Relaxed structures: C2/m TaSb2(001) on Fm-3m KBr(110)

6 cells of TaSb2(001) on 4 of KBr(110), with [010] along [1-1-1]; the film is strained by +4.3% and +2.9% in the plane and −3.0% along its normal. The learned potential PET-MAD placed the film on the substrate, for up to three pairs of terminations. DFT then relaxed up to 6 Å on each side of the interface, with the rest of the substrate held and the rest of the film rigid, and the same atoms of each slab alone.

The interface (32 Br, 32 K, 48 Sb and 24 Ta atoms), relaxed in r2SCAN+rVV10:
136
Lattice="9.2563 6.5452 0 -9.2563 6.5452 0 0 0 44.8" pbc="T T F"
K -2.32 3.267 7.027
K 2.308 3.267 7.027
Br -6.93 6.542 6.964
Br -2.302 6.542 6.964
Br 2.326 6.542 6.964
Br 6.954 6.542 6.964
K -2.32 9.812 7.027
K 2.308 9.812 7.027
Br -4.631 3.275 9.235
Br -0.003 3.275 9.235
Br 4.626 3.275 9.235
K -9.251 6.546 9.199
K -4.623 6.546 9.199
K 0.005 6.546 9.199
K 4.634 6.546 9.199
Br -0.002 9.82 9.235
K -2.314 3.273 11.561
K 2.314 3.273 11.561
Br -6.942 6.545 11.561
Br -2.314 6.545 11.561
Br 2.314 6.545 11.561
Br 6.942 6.545 11.561
K -2.314 9.818 11.561
K 2.314 9.818 11.561
K 0 0 13.875
Br -4.628 3.273 13.875
Br 0 3.273 13.875
Br 4.628 3.273 13.875
K -4.628 6.545 13.875
K 0 6.545 13.875
K 4.628 6.545 13.875
Br 0 9.818 13.875
K -2.314 3.273 16.189
K 2.314 3.273 16.189
Br -6.942 6.545 16.189
Br -2.314 6.545 16.189
Br 2.314 6.545 16.189
Br 6.942 6.545 16.189
K -2.314 9.818 16.189
K 2.314 9.818 16.189
K 0 0 18.503
Br -4.628 3.273 18.503
Br 0 3.273 18.503
Br 4.628 3.273 18.503
K -4.628 6.545 18.503
K 0 6.545 18.503
K 4.628 6.545 18.503
Br 0 9.818 18.503
Br -6.88 6.549 20.61
K 2.272 3.245 20.651
Br 2.329 6.614 20.667
K 2.287 9.811 20.8
Br -2.247 6.506 20.901
Br 6.895 6.526 20.9
K -2.249 3.228 20.996
K -2.37 9.824 21.023
K 0.239 12.389 22.826
Br 4.1 3.986 23.039
K 0.43 5.692 23.045
K -4.632 7.379 22.971
Br 0.29 2.429 23.082
K 4.318 7.13 23.248
Br 0.258 9.019 23.541
Br -5.721 4.433 23.62
Ta 2.177 9.694 25.789
Ta 0.565 2.079 25.866
Ta 3.812 4.195 25.867
Sb -1.275 4.681 25.892
Ta -4.065 5.236 25.896
Ta -0.895 7.568 25.889
Sb -2.705 10.027 25.935
Ta 6.792 6.302 25.995
Sb 1.913 6.818 26.02
Sb -5.886 7.886 26.03
Sb 0.337 12.276 26.045
Sb 4.977 8.914 26.116
Sb 1.653 3.874 27.712
Sb -2.987 7.111 27.738
Sb -1.437 1.705 27.774
Sb -6.093 4.901 27.791
Sb 4.7 6.006 27.819
Sb 0.161 9.321 27.777
Ta -3.251 4.138 28.241
Ta -0.076 6.39 28.21
Ta -7.842 7.441 28.221
Ta 2.971 8.501 28.238
Ta -4.762 9.586 28.226
Ta -1.63 11.826 28.264
Sb -1.125 4.48 30.24
Sb 1.96 6.662 30.24
Sb -5.754 7.753 30.24
Sb 5.045 8.844 30.24
Sb -2.668 9.934 30.24
Sb 0.417 12.116 30.24
Sb 0.524 2.197 30.714
Sb 3.609 4.378 30.714
Sb -4.104 5.469 30.714
Sb 6.695 6.56 30.714
Sb -1.019 7.651 30.714
Sb 2.067 9.833 30.714
Ta -0.476 0.336 32.657
Ta 2.609 2.518 32.657
Ta -5.104 3.609 32.657
Ta 5.695 4.7 32.657
Ta -2.019 5.791 32.657
Ta 1.067 7.973 32.657
Sb -2.246 2.79 33.195
Sb 0.839 4.972 33.195
Sb -6.874 6.063 33.195
Sb 3.925 7.154 33.195
Sb -3.789 8.244 33.195
Sb -0.703 10.426 33.195
Sb 0.653 1.998 34.79
Sb 3.739 4.18 34.79
Sb -3.975 5.271 34.79
Sb 6.824 6.362 34.79
Sb -0.889 7.453 34.79
Sb 2.196 9.634 34.79
Ta -1.122 4.489 35.258
Ta 1.963 6.67 35.258
Ta -5.751 7.761 35.258
Ta 5.048 8.852 35.258
Ta -2.665 9.943 35.258
Ta 0.42 12.125 35.258
Sb -2.124 2.635 37.3
Sb 0.961 4.817 37.3
Sb -6.752 5.908 37.3
Sb 4.047 6.999 37.3
Sb -3.667 8.09 37.3
Sb -0.582 10.271 37.3
Sb 2.793 2.231 37.85
Sb 5.878 4.413 37.85
Sb -1.835 5.503 37.85
Sb 8.964 6.594 37.85
Sb 1.25 7.685 37.85
Sb 4.336 9.867 37.85

The strained slab of C2/m TaSb2(001) alone (48 Sb and 24 Ta atoms), relaxed in r2SCAN+rVV10:
72
Lattice="9.2563 6.5452 0 -9.2563 6.5452 0 0 0 25.6" pbc="T T F"
Ta 0.69 1.954 6.845
Ta 3.776 4.136 6.845
Sb -1.164 4.568 6.77
Ta -3.938 5.227 6.845
Ta 6.861 6.317 6.845
Sb 1.921 6.75 6.77
Ta -0.853 7.408 6.845
Sb -5.792 7.841 6.77
Sb 5.007 8.932 6.77
Ta 2.233 9.59 6.845
Sb -2.707 10.022 6.769
Sb 0.378 12.204 6.77
Sb -1.413 1.653 8.671
Sb 1.672 3.835 8.671
Sb -6.041 4.926 8.671
Sb 4.758 6.016 8.672
Sb -2.956 7.107 8.672
Sb 0.13 9.289 8.671
Ta -3.174 4.142 9.131
Ta -0.088 6.324 9.131
Ta -7.802 7.415 9.131
Ta 2.997 8.506 9.131
Ta -4.716 9.596 9.131
Ta -1.63 11.778 9.131
Sb -1.096 4.458 11.14
Sb 1.99 6.639 11.14
Sb -5.724 7.73 11.14
Sb 5.075 8.821 11.14
Sb -2.638 9.912 11.14
Sb 0.447 12.094 11.14
Sb 0.554 2.174 11.614
Sb 3.639 4.356 11.614
Sb -4.074 5.447 11.614
Sb 6.725 6.538 11.614
Sb -0.989 7.628 11.614
Sb 2.096 9.81 11.614
Ta 2.639 2.496 13.557
Ta 5.724 4.677 13.557
Ta -1.989 5.768 13.557
Ta 8.81 6.859 13.557
Ta 1.096 7.95 13.557
Ta 4.182 10.132 13.557
Sb -2.216 2.768 14.095
Sb 0.869 4.949 14.095
Sb -6.844 6.04 14.095
Sb 3.955 7.131 14.095
Sb -3.759 8.222 14.095
Sb -0.674 10.404 14.095
Sb 0.683 1.976 15.689
Sb 3.768 4.158 15.689
Sb -3.945 5.249 15.689
Sb 6.854 6.339 15.689
Sb -0.86 7.43 15.689
Sb 2.226 9.612 15.689
Ta -1.093 4.466 16.158
Ta 1.993 6.648 16.158
Ta -5.721 7.739 16.158
Ta 5.078 8.83 16.158
Ta -2.635 9.921 16.158
Ta 0.45 12.102 16.158
Sb -2.094 2.613 18.2
Sb 0.991 4.795 18.2
Sb -6.723 5.886 18.2
Sb 4.077 6.976 18.2
Sb -3.637 8.067 18.2
Sb -0.552 10.249 18.2
Sb 2.823 2.208 18.75
Sb 5.908 4.39 18.75
Sb -1.805 5.481 18.75
Sb 8.994 6.572 18.75
Sb 1.28 7.663 18.75
Sb 4.366 9.845 18.75

The interface (32 Br, 32 K, 48 Sb and 24 Ta atoms), relaxed in r2SCAN+rVV10:
136
Lattice="9.2563 6.5452 0 -9.2563 6.5452 0 0 0 46.08" pbc="T T F"
Br -6.93 6.542 7.03
Br -2.302 6.542 7.03
Br 2.326 6.542 7.03
Br 6.954 6.542 7.03
K -2.32 3.267 7.094
K 2.308 3.267 7.094
K -2.32 9.812 7.094
K 2.308 9.812 7.094
Br -4.631 3.275 9.301
Br -0.003 3.275 9.301
Br 4.626 3.275 9.301
K -9.251 6.546 9.265
K -4.623 6.546 9.265
K 0.005 6.546 9.265
K 4.634 6.546 9.265
Br -0.002 9.82 9.301
K -2.314 3.273 11.627
K 2.314 3.273 11.627
Br -6.942 6.545 11.627
Br -2.314 6.545 11.627
Br 2.314 6.545 11.627
Br 6.942 6.545 11.627
K -2.314 9.818 11.627
K 2.314 9.818 11.627
K 0 0 13.941
Br -4.628 3.273 13.941
Br 0 3.273 13.941
Br 4.628 3.273 13.941
K -4.628 6.545 13.941
K 0 6.545 13.941
K 4.628 6.545 13.941
Br 0 9.818 13.941
K -2.314 3.273 16.256
K 2.314 3.273 16.256
Br -6.942 6.545 16.256
Br -2.314 6.545 16.256
Br 2.314 6.545 16.256
Br 6.942 6.545 16.256
K -2.314 9.818 16.256
K 2.314 9.818 16.256
K 0 0 18.57
Br -4.628 3.273 18.57
Br 0 3.273 18.57
Br 4.628 3.273 18.57
K -4.628 6.545 18.57
K 0 6.545 18.57
K 4.628 6.545 18.57
Br 0 9.818 18.57
Br -2.304 6.527 20.843
Br 6.998 6.545 20.825
K -2.286 3.264 20.913
K 2.274 3.264 20.917
Br -7.037 6.536 20.903
Br 2.406 6.536 20.871
K -2.366 9.793 20.877
K 2.286 9.81 20.935
K -4.674 6.183 22.95
K 0.087 6.814 22.989
K 4.839 6.265 23.063
Br -0.138 9.994 23.103
K -0.13 0.24 23.232
Br 0.008 3.513 23.194
Br -4.72 9.531 23.178
Br 4.66 9.571 23.197
Sb -2.782 2.094 25.853
Sb 3.059 6.533 25.949
Sb -4.299 7.803 25.866
Sb -2.263 11.1 25.931
Sb 1.697 11.778 25.932
Sb -0.874 5.509 25.97
Ta -1.614 3.661 27.82
Ta 1.252 5.739 27.821
Ta -6.238 6.907 27.782
Ta 4.543 7.996 27.822
Ta -3.098 9.215 27.822
Ta -0.226 11.194 27.812
Sb 1.204 2.834 28.177
Sb 4.294 4.99 28.173
Sb -3.384 6.12 28.202
Sb 7.411 7.153 28.238
Sb -0.363 8.304 28.226
Sb 2.815 10.387 28.216
Sb -3.615 3.179 29.842
Sb -8.269 6.422 29.817
Sb 2.482 7.482 29.839
Sb -5.158 8.633 29.837
Sb -0.553 5.288 29.976
Sb -2.081 10.771 29.973
Ta 5.311 6.802 30.249
Ta -0.744 2.395 30.333
Ta 2.276 4.557 30.311
Ta -5.468 5.73 30.253
Ta -2.307 7.848 30.338
Ta 0.753 10.024 30.319
Sb 1.282 2.715 32.289
Sb 4.367 4.897 32.289
Sb -3.347 5.987 32.289
Sb 7.452 7.078 32.289
Sb -0.261 8.169 32.289
Sb 2.824 10.351 32.289
Sb -1.697 3.704 32.763
Sb 1.388 5.886 32.763
Sb -6.325 6.976 32.763
Sb 4.474 8.067 32.763
Sb -3.24 9.158 32.763
Sb -0.154 11.34 32.763
Ta 0.37 4.042 34.728
Ta 3.455 6.224 34.728
Ta -4.258 7.315 34.728
Ta 6.541 8.406 34.728
Ta -1.173 9.497 34.728
Ta 1.913 11.678 34.728
Sb 0.161 1.064 35.136
Sb 3.246 3.246 35.136
Sb -4.467 4.337 35.136
Sb 6.332 5.428 35.136
Sb -1.382 6.519 35.136
Sb 1.703 8.7 35.136
Sb -1.655 3.636 36.883
Sb 1.43 5.818 36.883
Sb -6.283 6.908 36.883
Sb 4.516 7.999 36.883
Sb -3.198 9.09 36.883
Sb -0.112 11.272 36.883
Ta 1.264 2.772 37.141
Ta 4.35 4.954 37.141
Ta -3.364 6.045 37.141
Ta 7.435 7.136 37.141
Ta -0.279 8.227 37.141
Ta 2.807 10.408 37.141
Sb -0.547 2.067 39.125
Sb 2.539 4.248 39.125
Sb -5.175 5.339 39.125
Sb 5.624 6.43 39.125
Sb -2.089 7.521 39.125
Sb 0.996 9.703 39.125

The strained slab of C2/m TaSb2(001) alone (48 Sb and 24 Ta atoms), relaxed in r2SCAN+rVV10:
72
Lattice="9.2563 6.5452 0 -9.2563 6.5452 0 0 0 26.88" pbc="T T F"
Sb -2.938 2.152 6.822
Sb 0.147 4.334 6.822
Sb -7.566 5.425 6.822
Sb 3.233 6.516 6.822
Sb -4.481 7.607 6.822
Sb -1.396 9.789 6.822
Ta -1.663 3.628 8.778
Ta 1.423 5.81 8.778
Ta -6.291 6.901 8.778
Ta 4.508 7.992 8.778
Ta -3.205 9.083 8.778
Ta -0.12 11.264 8.778
Sb 1.252 2.775 9.075
Sb 4.337 4.957 9.075
Sb -3.377 6.048 9.074
Sb 7.422 7.138 9.075
Sb -0.291 8.229 9.074
Sb 2.794 10.411 9.074
Sb -3.641 3.149 10.819
Sb -0.555 5.331 10.819
Sb -8.269 6.422 10.819
Sb 2.53 7.513 10.819
Sb -5.184 8.604 10.819
Sb -2.098 10.785 10.819
Ta -0.798 2.4 11.187
Ta 2.287 4.582 11.187
Ta -5.426 5.673 11.187
Ta 5.373 6.764 11.187
Ta -2.341 7.855 11.187
Ta 0.745 10.036 11.187
Sb 1.288 2.706 13.198
Sb 4.374 4.888 13.198
Sb -3.34 5.978 13.198
Sb 7.459 7.069 13.198
Sb -0.254 8.16 13.198
Sb 2.831 10.342 13.198
Sb -1.691 3.695 13.671
Sb 1.395 5.877 13.671
Sb -6.319 6.967 13.671
Sb 4.48 8.058 13.671
Sb -3.233 9.149 13.671
Sb -0.148 11.331 13.671
Ta 0.377 4.033 15.637
Ta 3.462 6.215 15.637
Ta -4.251 7.306 15.637
Ta 6.548 8.397 15.637
Ta -1.166 9.488 15.637
Ta 1.919 11.669 15.637
Sb 0.167 1.055 16.044
Sb 3.253 3.237 16.044
Sb -4.461 4.328 16.044
Sb 6.338 5.419 16.044
Sb -1.375 6.51 16.044
Sb 1.71 8.691 16.044
Sb -1.648 3.627 17.791
Sb 1.437 5.809 17.791
Sb -6.276 6.899 17.791
Sb 4.522 7.99 17.791
Sb -3.191 9.081 17.791
Sb -0.106 11.263 17.791
Ta 1.271 2.763 18.05
Ta 4.356 4.945 18.05
Ta -3.357 6.036 18.05
Ta 7.442 7.127 18.05
Ta -0.272 8.217 18.05
Ta 2.814 10.399 18.05
Sb -0.54 2.057 20.033
Sb 2.545 4.239 20.033
Sb -5.168 5.33 20.033
Sb 5.631 6.421 20.033
Sb -2.083 7.512 20.033
Sb 1.003 9.693 20.033

The interface (32 Br, 32 K, 48 Sb and 24 Ta atoms), relaxed in r2SCAN+rVV10:
136
Lattice="9.2563 6.5452 0 -9.2563 6.5452 0 0 0 44.8" pbc="T T F"
Br -6.93 6.542 6.799
Br -2.302 6.542 6.799
Br 2.326 6.542 6.799
Br 6.954 6.542 6.799
K -2.32 3.267 6.863
K 2.308 3.267 6.863
K -2.32 9.812 6.863
K 2.308 9.812 6.863
K -9.251 6.546 9.034
K -4.623 6.546 9.034
K 0.005 6.546 9.034
K 4.634 6.546 9.034
Br -4.631 3.275 9.07
Br -0.003 3.275 9.07
Br 4.626 3.275 9.07
Br -0.002 9.82 9.07
K -2.314 3.273 11.396
K 2.314 3.273 11.396
Br -6.942 6.545 11.396
Br -2.314 6.545 11.396
Br 2.314 6.545 11.396
Br 6.942 6.545 11.396
K -2.314 9.818 11.396
K 2.314 9.818 11.396
K 0 0 13.71
Br -4.628 3.273 13.71
Br 0 3.273 13.71
Br 4.628 3.273 13.71
K -4.628 6.545 13.71
K 0 6.545 13.71
K 4.628 6.545 13.71
Br 0 9.818 13.71
K -2.314 3.273 16.024
K 2.314 3.273 16.024
Br -6.942 6.545 16.024
Br -2.314 6.545 16.024
Br 2.314 6.545 16.024
Br 6.942 6.545 16.024
K -2.314 9.818 16.024
K 2.314 9.818 16.024
K 0 0 18.339
Br -4.628 3.273 18.339
Br 0 3.273 18.339
Br 4.628 3.273 18.339
K -4.628 6.545 18.339
K 0 6.545 18.339
K 4.628 6.545 18.339
Br 0 9.818 18.339
K 2.316 3.293 20.643
Br -6.93 6.55 20.637
K -2.323 3.294 20.675
Br -2.305 6.565 20.669
Br 2.324 6.572 20.675
Br 6.89 6.566 20.657
K -2.283 9.835 20.694
K 2.271 9.827 20.694
Br 4.623 3.411 22.837
K -0.029 13.047 22.775
Br 0.025 3.172 22.86
Br -4.679 3.437 22.899
K 0.015 6.481 22.886
K -4.627 6.672 22.872
K 4.607 6.657 22.957
Br 0.002 9.757 23.042
Sb -0.971 4.721 26.104
Sb 2.123 6.9 26.087
Sb -5.641 8.066 26.114
Sb -2.537 10.095 26.086
Sb 0.697 12.322 26.15
Sb 5.262 9.037 26.178
Sb 7.158 6.337 26.677
Sb 0.867 2.092 26.782
Sb 3.992 4.3 26.8
Sb -3.709 5.348 26.753
Sb -0.646 7.532 26.762
Sb 2.469 9.691 26.754
Ta -0.03 0.142 28.712
Ta 3.018 2.354 28.726
Ta -4.687 3.452 28.721
Ta 6.132 4.511 28.709
Ta -1.593 5.619 28.723
Ta 1.494 7.781 28.703
Sb -1.837 2.683 29.177
Sb 1.247 4.863 29.188
Sb -6.456 5.963 29.184
Sb 4.345 7.051 29.173
Sb -3.38 8.139 29.178
Sb -0.283 10.303 29.188
Sb 1.078 1.838 30.827
Sb 4.173 4.025 30.823
Sb -3.543 5.115 30.827
Sb 7.256 6.202 30.806
Sb -0.46 7.298 30.821
Sb 2.624 9.471 30.817
Ta -0.701 4.362 31.329
Ta 2.385 6.544 31.329
Ta -5.329 7.635 31.329
Ta 5.47 8.726 31.329
Ta -2.243 9.816 31.329
Ta 0.842 11.998 31.329
Sb -1.707 2.504 33.274
Sb 1.379 4.686 33.274
Sb -6.335 5.777 33.274
Sb 4.464 6.868 33.274
Sb -3.249 7.959 33.274
Sb -0.164 10.14 33.274
Sb -0.057 0.221 33.747
Sb 3.028 2.402 33.747
Sb -4.685 3.493 33.747
Sb 6.114 4.584 33.747
Sb -1.6 5.675 33.747
Sb 1.486 7.857 33.747
Ta -2.611 3.824 35.722
Ta 0.474 6.006 35.722
Ta -7.239 7.097 35.722
Ta 3.56 8.188 35.722
Ta -4.154 9.279 35.722
Ta -1.068 11.46 35.722
Sb 0.29 2.997 36.167
Sb 3.375 5.178 36.167
Sb -4.338 6.269 36.167
Sb 6.461 7.36 36.167
Sb -1.253 8.451 36.167
Sb 1.832 10.633 36.167
Sb 0.041 0.072 38.038
Sb 3.127 2.254 38.038
Ta -1.785 2.657 38.011
Sb -4.587 3.345 38.038
Sb 6.212 4.436 38.038
Ta 1.3 4.838 38.011
Sb -1.501 5.527 38.038
Ta -6.414 5.929 38.011
Ta 4.386 7.02 38.011
Sb 1.584 7.708 38.038
Ta -3.328 8.111 38.011
Ta -0.243 10.293 38.011

The strained slab of C2/m TaSb2(001) alone (48 Sb and 24 Ta atoms), relaxed in r2SCAN+rVV10:
72
Lattice="9.2563 6.5452 0 -9.2563 6.5452 0 0 0 25.6" pbc="T T F"
Sb -0.995 4.763 6.81
Sb 2.091 6.945 6.81
Sb -5.623 8.036 6.81
Sb 5.177 9.127 6.81
Sb -2.538 10.217 6.81
Sb 0.548 12.399 6.81
Sb 0.876 2.117 7.48
Sb 3.961 4.299 7.48
Sb -3.752 5.39 7.48
Sb 7.047 6.48 7.48
Sb -0.667 7.572 7.48
Sb 2.419 9.753 7.48
Ta -0.078 0.194 9.421
Ta 3.007 2.376 9.421
Ta -4.706 3.466 9.421
Ta 6.093 4.557 9.421
Ta -1.621 5.648 9.421
Ta 1.464 7.83 9.421
Sb -1.859 2.715 9.899
Sb 1.226 4.897 9.899
Sb -6.488 5.988 9.899
Sb 4.311 7.079 9.899
Sb -3.402 8.17 9.899
Sb -0.317 10.351 9.899
Sb 1.057 1.871 11.53
Sb 4.142 4.053 11.53
Sb -3.572 5.144 11.53
Sb 7.228 6.234 11.53
Sb -0.486 7.325 11.53
Sb 2.599 9.507 11.53
Ta -0.728 4.394 12.039
Ta 2.358 6.576 12.039
Ta -5.356 7.666 12.039
Ta 5.443 8.757 12.039
Ta -2.271 9.848 12.039
Ta 0.815 12.03 12.039
Sb -1.734 2.536 13.983
Sb 1.352 4.718 13.983
Sb -6.362 5.809 13.983
Sb 4.437 6.9 13.983
Sb -3.277 7.991 13.983
Sb -0.191 10.172 13.983
Sb -0.084 0.253 14.457
Sb 3.001 2.434 14.457
Sb -4.713 3.525 14.457
Sb 6.086 4.616 14.457
Sb -1.627 5.707 14.457
Sb 1.458 7.889 14.457
Ta -2.639 3.856 16.432
Ta 0.447 6.038 16.432
Ta -7.267 7.129 16.432
Ta 3.532 8.22 16.432
Ta -4.181 9.31 16.432
Ta -1.096 11.492 16.432
Sb 0.263 3.029 16.877
Sb 3.348 5.21 16.877
Sb -4.366 6.301 16.877
Sb 6.433 7.392 16.877
Sb -1.28 8.483 16.877
Sb 1.805 10.665 16.877
Sb 0.014 0.104 18.748
Sb 3.099 2.286 18.748
Ta -1.813 2.689 18.721
Sb -4.614 3.377 18.748
Sb 6.185 4.468 18.748
Ta 1.273 4.87 18.721
Sb -1.529 5.559 18.748
Ta -6.441 5.961 18.721
Ta 4.358 7.052 18.721
Sb 1.557 7.74 18.748
Ta -3.355 8.143 18.721
Ta -0.27 10.325 18.721
